Relaxed surfaces of HfO2 (Pnma)

Miller indices refer to the conventional cell with roughly a = 10.1 Å, b = 3.2 Å, c = 5.0 Å. A slab's termination, or an adsorbate's site, needn't be the most stable one. Unless it was free, the lattice is the bulk crystal's, which may come from another functional.

A (101) slab (12 Hf and 24 O atoms), relaxed in r2SCAN:
36
Lattice="3.2329 0 0 0 11.3919 0 0 0 28.0614" pbc="T T F"
O 2.425 9.528 7.471
O 2.425 2.506 8.57
Hf 0.808 9.301 8.568
O 0.808 7.212 8.887
Hf 0.808 3.641 9.287
O 0.808 11.32 9.364
O 2.425 4.888 9.614
Hf 2.425 0.946 10.041
O 2.425 8.975 10.078
Hf 2.425 7.006 10.19
O 0.808 2.291 10.669
O 0.808 6.627 11.52
O 2.425 0.349 11.98
O 2.425 4.676 12.997
Hf 0.808 0.165 13.344
Hf 0.808 5.916 13.434
O 0.808 9.453 13.477
O 0.808 2.121 13.968
O 2.425 7.118 14.094
Hf 2.425 3.322 14.628
O 2.425 11.178 14.584
Hf 2.425 9.074 14.717
O 0.808 4.563 15.065
O 0.808 8.89 16.082
O 2.425 2.612 16.541
O 2.425 6.948 17.393
Hf 0.808 2.233 17.871
O 0.808 0.264 17.983
Hf 0.808 8.293 18.021
O 0.808 4.351 18.448
O 2.425 9.311 18.698
Hf 2.425 5.598 18.774
O 2.425 2.027 19.174
O 0.808 6.733 19.492
Hf 2.425 11.33 19.494
O 0.808 11.102 20.59

A (100) slab (8 Hf and 16 O atoms), relaxed in r2SCAN:
24
Lattice="3.2329 0 0 0 5.1295 0 0 0 34.4183" pbc="T T F"
O 0.808 1.799 7.439
Hf 2.425 2.361 8.428
O 0.808 3.604 9.25
O 2.425 0.992 9.855
Hf 0.808 4.997 10.695
O 2.425 4.158 11.666
O 0.808 0.903 12.567
Hf 2.425 0.043 13.535
O 0.808 4.097 14.384
O 2.425 1.534 14.947
Hf 0.808 2.604 15.794
O 2.425 3.494 16.753
O 0.808 1.636 17.665
Hf 2.425 2.525 18.624
O 0.808 3.596 19.471
O 2.425 1.032 20.035
Hf 0.808 5.086 20.883
O 2.425 4.227 21.852
O 0.808 0.971 22.752
Hf 2.425 0.132 23.723
O 0.808 4.138 24.563
O 2.425 1.525 25.168
Hf 0.808 2.769 25.99
O 2.425 3.331 26.979

A (102) slab (20 Hf and 40 O atoms), relaxed in r2SCAN with the first 24 atoms held:
60
Lattice="3.2329 0 0 0 20.9801 0 0 0 28.7677" pbc="T T F"
O 2.425 7.487 12.337
O 0.808 9.928 12.333
Hf 0.808 13.738 12.431
O 2.425 19.86 12.474
O 0.808 4.882 13.121
Hf 2.425 11.005 13.164
O 2.425 14.814 13.262
O 0.808 17.255 13.257
Hf 0.808 19.307 13.716
O 0.808 12.149 13.807
O 2.425 2.731 14.275
Hf 2.425 16.553 14.366
O 0.808 0.065 14.82
O 2.425 18.604 14.824
Hf 0.808 3.875 14.918
O 2.425 9.997 14.961
O 0.808 15.999 15.608
Hf 2.425 1.142 15.651
O 2.425 4.951 15.748
O 0.808 7.392 15.744
Hf 0.808 9.444 16.202
O 0.808 2.286 16.294
O 2.425 13.848 16.761
Hf 2.425 6.69 16.853
O 2.425 18.653 7.508
O 0.808 16.076 8.345
Hf 0.808 18.216 8.511
O 2.425 1.515 9.411
Hf 2.425 15.656 9.595
O 0.808 19.877 9.795
O 2.425 8.763 10.005
O 2.425 17.511 9.961
Hf 0.808 2.566 10.298
O 0.808 6.12 10.729
O 0.808 14.84 10.653
Hf 2.425 20.8 10.669
O 2.425 3.681 10.812
Hf 0.808 8.269 11.021
O 0.808 1.004 11.463
O 2.425 12.639 11.768
Hf 2.425 5.605 11.934
O 2.425 8.791 17.312
O 2.425 0.063 17.381
O 0.808 11.208 17.373
Hf 0.808 15.147 17.481
Hf 2.425 12.387 17.986
O 0.808 6.233 18.095
O 0.808 18.44 18.214
O 2.425 16.02 18.275
Hf 0.808 20.406 18.604
O 0.808 13.394 18.809
O 2.425 3.995 18.992
O 0.808 1.287 19.626
Hf 2.425 17.782 19.593
O 2.425 19.847 19.811
Hf 0.808 5.288 19.953
Hf 2.425 2.507 20.166
O 0.808 17.209 20.567
O 2.425 6.126 20.671
O 0.808 3.453 21.09
